Relaxed point defects in La5B4N9 (Pbcm)

Each is one defect in a periodic cell, named by the atoms that it adds and removes. Nearby atoms may have rearranged, and its site needn't be the most stable one. Unless it was free, the lattice is the bulk crystal's, which may come from another functional.

One La vacancy (B64La79N144, charge -3), relaxed in r2SCAN:
287
Lattice="9.8044 -12.6324 0 9.8044 12.6324 0 9.8044 0 15.4078" pbc="T T T"
La 13.173 -7.397 0.013
La 6.405 -5.219 0.018
La 6.252 -0.992 0.018
La 13.187 1.072 0.019
La 6.398 7.391 0.035
N 8.449 -7.468 0.298
N 1.372 -1.297 0.345
N 11.199 -1.096 0.306
N 8.366 5.247 0.291
N 6.204 1.546 0.622
N 15.951 1.518 0.623
N 13.479 7.804 0.631
N 13.478 -4.794 0.653
B 12.01 -4.669 0.727
B 17.426 1.622 0.716
B 7.656 1.65 0.736
B 12.013 7.916 0.715
N 11.359 -8.103 1.814
La 9.754 -6.259 1.909
N 15.037 -6.269 1.944
B 14.053 -5.223 1.942
N 8.077 -4.388 1.893
N 11.364 -4.079 1.933
B 7.4 -3.061 1.917
B 17.218 -3.036 1.933
N 5.951 -2.944 1.927
N 15.769 -2.845 1.906
La 3.467 -2.178 1.868
La 13.337 -2.243 1.918
N 18.106 -1.84 1.945
N 14.385 0.033 1.905
La 9.842 0.063 1.924
La 19.74 0.061 1.887
B 5.605 1.077 1.879
B 15.367 1.082 1.906
N 11.572 1.928 1.921
N 18.056 2.214 1.924
N 8.284 2.267 1.947
B 12.208 3.266 1.916
N 13.656 3.462 1.898
La 16.106 4.067 1.906
N 11.318 4.461 1.929
N 15.045 6.338 1.915
La 9.743 6.371 1.921
B 14.058 7.39 1.918
N 8.05 8.256 1.946
N 11.359 8.496 1.921
B 12.192 -9.32 2.042
N 8.272 -1.853 1.958
N 4.777 -0.075 1.973
La 6.238 4.044 1.965
N 11.447 -10.58 2.243
N 13.636 -9.13 2.205
B 12.014 -4.674 3.135
B 17.4 1.621 3.119
B 7.603 1.66 3.133
B 12.02 7.929 3.125
N 13.486 -4.764 3.225
N 15.928 1.522 3.196
N 6.136 1.597 3.196
N 13.485 7.812 3.206
N 8.399 -7.39 3.546
N 11.198 -1.092 3.546
N 11.214 11.515 3.516
N 8.419 5.241 3.566
La 3.45 1.186 3.66
La 16.227 -5.241 3.836
La 9.691 -3.155 3.845
La 19.517 -3.152 3.839
La 6.365 -1.067 3.816
La 13.194 1.073 3.813
La 9.912 3.161 3.845
La 16.216 7.411 3.799
La 9.903 -9.486 3.851
La 13.176 -7.358 3.915
La 16.238 -1.066 3.872
La 13.21 5.228 3.87
N 11.191 -5.22 4.156
N 8.417 1.1 4.155
N 18.201 1.089 4.165
N 11.198 7.415 4.166
N 15.936 -7.816 4.51
N 13.492 -1.518 4.483
N 15.916 4.79 4.483
N 13.503 11.096 4.476
B 12.022 -1.628 4.568
B 7.597 4.698 4.588
B 17.385 4.699 4.57
B 12.039 11.009 4.554
N 13.649 2.859 5.699
N 13.648 -9.748 5.84
B 12.198 -9.576 5.811
N 11.553 -8.237 5.791
B 15.369 -7.383 5.798
La 9.847 -6.378 5.775
N 14.403 -6.32 5.807
N 8.286 -4.474 5.753
N 18.098 -4.464 5.792
La 13.34 -4.054 5.784
N 15.768 -3.446 5.774
B 7.412 -3.27 5.787
B 17.218 -3.264 5.777
N 11.374 -2.225 5.772
N 21.179 -2.214 5.76
N 8.075 -1.947 5.827
N 17.866 -1.931 5.764
B 14.062 -1.075 5.769
La 9.742 -0.066 5.77
La 19.57 -0.052 5.765
N 5.24 -0.022 5.772
N 15.042 -0.025 5.766
N 11.314 1.851 5.769
N 21.111 1.867 5.848
La 6.265 2.25 5.77
La 16.08 2.25 5.758
B 12.202 3.046 5.754
N 8.246 4.092 5.785
N 18.032 4.106 5.78
N 11.558 4.382 5.778
B 15.351 5.24 5.77
La 9.862 6.258 5.778
N 14.385 6.301 5.768
La 13.34 8.58 5.759
N 15.767 9.183 5.801
B 14.056 11.566 5.754
B 17.402 -7.946 6.992
B 12.026 -1.627 6.975
B 21.826 -1.625 6.966
B 17.378 4.694 6.979
N 13.488 11.122 7.047
N 15.935 -7.838 7.081
N 13.495 -1.524 7.054
N 15.908 4.792 7.06
N 11.19 -5.225 7.4
N 8.41 1.1 7.396
N 18.226 1.091 7.4
N 11.195 7.416 7.401
La 13.194 -7.4 7.681
La 16.209 -5.221 7.742
La 9.699 -3.156 7.697
La 19.509 -3.149 7.695
La 6.407 -1.087 7.652
La 16.218 -1.073 7.677
La 13.213 1.115 7.742
La 22.992 1.071 7.693
La 9.913 3.152 7.69
La 19.706 3.162 7.707
La 13.186 5.262 7.675
La 16.208 7.393 7.728
N 18.231 -7.416 8.016
N 11.201 -1.104 8.005
N 21.002 -1.096 7.996
N 18.191 5.234 8.01
N 15.92 -11.106 8.336
N 13.479 -4.79 8.346
N 15.932 1.519 8.337
N 13.486 7.853 8.34
B 12.01 -4.689 8.427
B 7.583 1.629 8.422
B 17.398 1.627 8.423
B 12.018 7.955 8.425
N 13.646 3.438 9.434
B 15.345 -11.552 9.618
La 16.071 -8.569 9.633
N 15.021 -6.294 9.628
La 19.569 -6.251 9.635
B 14.046 -5.237 9.632
N 17.864 -4.387 9.637
N 11.358 -4.095 9.63
N 21.173 -4.092 9.631
B 17.216 -3.053 9.607
N 15.768 -2.875 9.569
La 13.334 -2.242 9.624
La 23.137 -2.244 9.628
N 8.293 -1.857 9.62
N 18.103 -1.859 9.593
N 14.387 0.018 9.61
N 24.174 0.029 9.617
La 9.855 0.056 9.62
La 19.657 0.059 9.622
B 15.356 1.078 9.63
N 11.534 1.942 9.552
N 21.353 1.937 9.64
N 8.229 2.218 9.633
N 18.041 2.231 9.628
B 12.202 3.267 9.564
B 21.999 3.27 9.636
La 16.065 4.056 9.61
N 21.117 4.467 9.62
N 15.014 6.339 9.624
La 19.542 6.372 9.636
B 14.049 7.405 9.631
N 17.847 8.244 9.616
B 17.209 9.583 9.62
N 15.762 9.777 9.624
N 13.643 -9.171 9.655
N 11.334 4.473 9.654
B 17.377 -11.026 10.83
B 12.005 -4.696 10.831
B 21.832 -4.683 10.837
B 17.386 1.622 10.833
N 15.907 -11.11 10.909
N 13.474 -4.802 10.917
N 15.92 1.528 10.912
N 13.498 7.874 10.915
N 11.176 -1.107 11.233
N 21.009 -1.107 11.231
N 18.203 -7.368 11.258
N 18.219 5.196 11.261
La 16.232 -5.262 11.533
La 23 1.082 11.514
La 9.889 3.141 11.508
La 16.191 7.398 11.535
La 13.187 -7.393 11.587
La 19.504 -3.155 11.557
La 16.221 -1.076 11.597
La 26.037 -1.07 11.579
La 13.134 1.034 11.561
La 19.693 3.14 11.557
La 13.213 5.16 11.606
La 19.495 9.471 11.556
N 8.383 1.039 11.845
N 18.225 1.056 11.828
N 20.983 7.387 11.847
N 21.008 -5.216 11.863
N 15.925 -7.864 12.192
N 13.463 -1.533 12.182
N 23.293 -1.515 12.191
N 15.92 4.851 12.2
B 17.397 -7.946 12.273
B 12 -1.647 12.261
B 21.825 -1.626 12.27
B 17.377 4.678 12.287
N 13.585 3.006 12.975
N 11.224 1.925 13.219
B 12.168 3.064 13.341
N 15.771 -3.504 13.392
N 17.867 -1.959 13.426
N 15.038 -0.079 13.434
N 18.077 8.154 13.441
N 18.058 -8.559 13.46
B 15.367 -7.416 13.483
N 14.387 -6.365 13.482
La 19.669 -6.388 13.487
N 18.103 -4.482 13.517
La 13.339 -4.057 13.472
La 23.118 -4.077 13.481
B 17.214 -3.284 13.455
N 11.353 -2.229 13.46
N 21.171 -2.215 13.474
B 14.031 -1.11 13.491
B 23.864 -1.083 13.479
La 9.793 -0.053 13.467
La 19.534 -0.07 13.485
N 24.846 -0.033 13.483
N 21.12 1.841 13.463
La 25.89 2.242 13.482
La 15.861 2.255 13.528
N 23.451 2.855 13.481
B 22.001 3.038 13.471
N 18.001 4.068 13.493
N 21.351 4.372 13.47
B 15.336 5.26 13.489
La 19.639 6.24 13.474
N 14.365 6.314 13.496
N 15.755 9.182 13.499
B 17.203 9.36 13.469
N 17.852 10.694 13.465
N 21.364 -8.239 13.64
B 17.421 -7.977 14.675
B 12.038 -1.691 14.693
N 13.514 -1.695 14.742
B 21.82 -1.628 14.681
B 17.35 4.671 14.691
N 15.95 -7.856 14.764
N 23.289 -1.522 14.764
N 15.869 4.764 14.777
N 20.994 -5.182 15.097
N 28.055 1.074 15.105
N 20.994 7.373 15.098
N 18.324 1.1 15.159
La 19.818 -9.497 15.389
La 19.475 -3.147 15.402
La 26.049 -1.077 15.369
La 19.71 3.169 15.392
La 22.997 5.241 15.378
La 19.501 9.445 15.406

One N vacancy (B64La80N143, charge -2, atomic moments summing to 0.5 μB), relaxed in r2SCAN:
287
Lattice="9.8044 -12.6324 0 9.8044 12.6324 0 9.8044 0 15.4078" pbc="T T T"
La 9.906 -9.481 -0.001
La 6.416 -5.227 0.029
La 9.676 -3.161 0.015
La 3.376 1.083 0.033
La 13.19 1.073 0.034
La 9.688 9.471 0.004
La 6.376 7.404 0.064
N 8.373 -7.433 0.316
N 1.385 -1.105 0.303
N 11.2 -1.104 0.317
N 8.409 5.218 0.309
N 6.122 1.518 0.635
N 15.914 1.517 0.639
N 13.486 7.838 0.637
N 13.451 -4.796 0.695
B 7.59 1.624 0.713
B 17.384 1.622 0.715
B 12.017 7.947 0.718
B 11.977 -4.712 0.786
N 11.539 -10.721 1.913
B 12.194 -9.386 1.912
N 11.323 -8.178 1.899
La 9.74 -6.273 1.893
N 8.046 -4.388 1.891
B 17.197 -3.058 1.938
B 7.407 -3.048 1.91
N 5.954 -2.858 1.948
La 3.532 -2.248 1.931
N 18.074 -1.855 1.934
N 8.29 -1.846 1.913
N 4.572 0.027 1.923
N 14.377 0.02 1.932
La 9.853 0.06 1.933
La 19.652 0.062 1.928
B 5.553 1.077 1.922
B 15.354 1.077 1.93
N 11.556 1.94 1.921
N 8.243 2.217 1.917
N 18.043 2.216 1.913
B 12.204 3.274 1.918
N 3.85 3.414 1.889
N 13.653 3.459 1.908
La 6.283 4.053 1.914
La 16.086 4.066 1.922
N 11.321 4.473 1.912
N 15.035 6.346 1.926
La 9.752 6.379 1.926
B 14.057 7.398 1.926
N 8.045 8.241 1.93
N 11.365 8.538 1.923
N 14.986 -6.325 1.962
B 13.994 -5.282 1.978
N 11.326 -4.164 2.011
N 15.745 -2.889 1.957
La 13.296 -2.255 1.963
B 7.59 1.633 3.126
B 17.397 1.636 3.128
B 12.015 7.946 3.128
N 6.121 1.526 3.206
N 15.926 1.525 3.211
N 13.483 7.838 3.21
N 13.417 -4.865 3.268
B 12.001 -4.496 3.295
N 8.392 -7.403 3.539
N 11.247 -1.029 3.547
N 8.424 5.21 3.546
N 11.207 11.53 3.538
La 9.944 -9.453 3.841
La 16.207 -5.238 3.84
La 9.714 -3.124 3.83
La 3.379 1.092 3.817
La 13.182 1.069 3.83
La 16.263 7.406 3.812
La 13.28 -7.517 3.862
La 19.505 -3.154 3.856
La 6.427 -1.096 3.882
La 16.215 -1.088 3.885
La 9.921 3.157 3.852
La 13.208 5.241 3.873
N 8.409 1.112 4.161
N 18.219 1.11 4.159
N 11.196 7.415 4.158
N 15.942 -7.855 4.499
N 13.511 -1.518 4.508
N 15.913 4.771 4.489
N 13.494 11.111 4.491
B 12.035 -1.631 4.571
B 7.605 4.68 4.577
B 17.386 4.682 4.563
B 12.025 11.003 4.572
N 13.653 -9.733 5.743
La 13.352 -4.001 5.74
N 15.781 -3.435 5.74
N 15.781 9.171 5.746
B 12.195 -9.57 5.771
N 11.527 -8.238 5.802
B 15.379 -7.397 5.787
La 9.838 -6.389 5.763
N 14.41 -6.341 5.781
N 8.321 -4.466 5.754
N 18.104 -4.463 5.778
B 7.431 -3.267 5.777
B 17.229 -3.26 5.774
N 11.373 -2.158 5.797
N 21.18 -2.22 5.778
N 8.064 -1.924 5.81
N 17.877 -1.927 5.789
B 14.069 -1.059 5.79
La 9.755 -0.058 5.775
N 5.232 -0.019 5.774
N 15.052 -0.012 5.786
La 19.562 -0.048 5.777
N 21.13 1.85 5.803
N 11.316 1.864 5.791
La 6.281 2.249 5.766
La 16.09 2.253 5.767
N 13.654 2.862 5.792
B 12.207 3.056 5.784
N 8.257 4.093 5.784
N 18.052 4.113 5.774
N 11.566 4.394 5.782
B 15.357 5.231 5.775
La 9.864 6.258 5.783
N 14.383 6.288 5.778
La 13.363 8.574 5.768
B 14.059 11.561 5.776
B 17.41 -7.946 6.987
B 12.029 -1.6 6.998
B 21.831 -1.629 6.983
B 17.396 4.71 6.97
N 15.942 -7.844 7.073
N 13.504 -1.499 7.078
N 15.928 4.794 7.063
N 13.497 11.114 7.064
N 11.218 -5.197 7.322
N 8.402 1.099 7.398
N 18.206 1.104 7.393
N 11.198 7.412 7.412
La 13.184 -7.373 7.646
La 16.205 -5.224 7.72
La 19.504 -3.151 7.704
La 9.698 -3.144 7.685
La 6.424 -1.08 7.672
La 16.227 -1.063 7.684
La 13.205 1.096 7.739
La 23.004 1.098 7.722
La 9.913 3.156 7.708
La 19.727 3.175 7.691
La 13.193 5.253 7.676
La 16.241 7.405 7.733
N 18.23 -7.409 8.013
N 11.22 -1.088 8.048
N 21.01 -1.101 8.015
N 18.218 5.282 7.977
N 15.919 -11.105 8.345
N 13.492 -4.785 8.326
N 15.924 1.536 8.35
N 13.49 7.85 8.347
B 12.024 -4.68 8.38
B 7.584 1.634 8.425
B 17.394 1.643 8.424
B 12.021 7.952 8.435
B 15.351 -11.547 9.631
N 13.647 -9.164 9.604
La 16.074 -8.56 9.617
N 15.031 -6.277 9.623
La 19.56 -6.249 9.632
B 14.051 -5.225 9.618
N 17.859 -4.376 9.631
N 11.359 -4.115 9.594
N 21.178 -4.091 9.645
B 17.213 -3.042 9.627
N 15.763 -2.855 9.629
La 13.321 -2.239 9.626
La 23.141 -2.241 9.632
N 8.292 -1.843 9.645
N 18.097 -1.843 9.631
N 14.387 0.037 9.642
N 24.172 0.037 9.633
La 9.858 0.066 9.631
La 19.665 0.072 9.625
B 15.361 1.093 9.638
N 11.556 1.944 9.638
N 21.359 1.941 9.629
N 8.235 2.23 9.63
N 18.047 2.241 9.625
B 12.203 3.278 9.637
B 22.002 3.279 9.622
N 13.652 3.463 9.624
La 16.072 4.076 9.627
N 11.321 4.476 9.639
N 21.115 4.474 9.63
N 15.045 6.354 9.625
La 19.551 6.388 9.623
B 14.063 7.404 9.631
N 17.854 8.255 9.645
B 17.212 9.593 9.636
N 15.763 9.783 9.643
B 17.39 -10.998 10.833
B 12.008 -4.688 10.81
B 21.834 -4.685 10.848
B 17.399 1.642 10.831
N 15.92 -11.106 10.917
N 13.476 -4.783 10.902
N 15.929 1.543 10.922
N 13.498 7.839 10.923
N 18.213 -7.406 11.25
N 18.201 5.223 11.241
N 11.196 -1.097 11.25
N 21.008 -1.082 11.253
La 16.219 -5.234 11.521
La 13.194 1.081 11.537
La 22.989 1.078 11.529
La 16.208 7.402 11.539
La 13.188 -7.392 11.567
La 19.505 -3.156 11.561
La 16.223 -1.075 11.579
La 26.027 -1.068 11.582
La 9.909 3.165 11.557
La 19.712 3.168 11.551
La 13.188 5.239 11.597
La 19.492 9.475 11.554
N 20.993 7.415 11.844
N 21.019 -5.216 11.884
N 8.406 1.096 11.859
N 18.224 1.099 11.851
N 15.917 -7.838 12.182
N 13.483 -1.527 12.194
N 23.293 -1.53 12.197
N 15.913 4.811 12.204
B 17.387 -7.944 12.271
B 12.014 -1.633 12.278
B 21.824 -1.628 12.28
B 17.382 4.696 12.276
N 18.032 -8.538 13.478
N 21.347 -8.254 13.462
B 15.345 -7.397 13.467
La 19.656 -6.377 13.489
N 14.368 -6.342 13.463
N 18.088 -4.469 13.462
La 13.331 -4.064 13.472
La 23.115 -4.075 13.515
N 15.758 -3.449 13.472
B 17.209 -3.267 13.474
N 11.363 -2.23 13.479
N 21.169 -2.221 13.483
N 17.858 -1.932 13.456
B 14.052 -1.083 13.48
B 23.858 -1.089 13.484
La 9.745 -0.066 13.484
La 19.556 -0.064 13.48
N 15.029 -0.028 13.477
N 24.833 -0.032 13.485
N 11.313 1.844 13.484
N 21.117 1.85 13.487
La 16.073 2.249 13.486
La 25.879 2.246 13.483
N 13.644 2.864 13.476
N 23.449 2.858 13.474
B 12.193 3.045 13.475
B 22.001 3.047 13.477
N 18.037 4.103 13.478
N 21.354 4.384 13.477
B 15.347 5.245 13.497
N 14.365 6.294 13.507
La 19.656 6.26 13.478
N 18.083 8.161 13.478
N 15.751 9.174 13.526
B 17.2 9.358 13.496
N 17.849 10.693 13.477
B 17.371 -7.954 14.681
B 12.014 -1.637 14.686
B 21.821 -1.638 14.694
B 17.391 4.693 14.687
N 15.902 -7.845 14.754
N 13.485 -1.529 14.766
N 23.29 -1.533 14.772
N 15.922 4.796 14.777
N 20.976 -5.233 15.142
N 18.209 1.102 15.083
N 27.999 1.086 15.087
N 20.999 7.415 15.097
La 22.972 -7.412 15.402
La 16.214 -1.094 15.379
La 26 -1.096 15.387
La 19.714 3.157 15.404
La 22.997 5.239 15.374
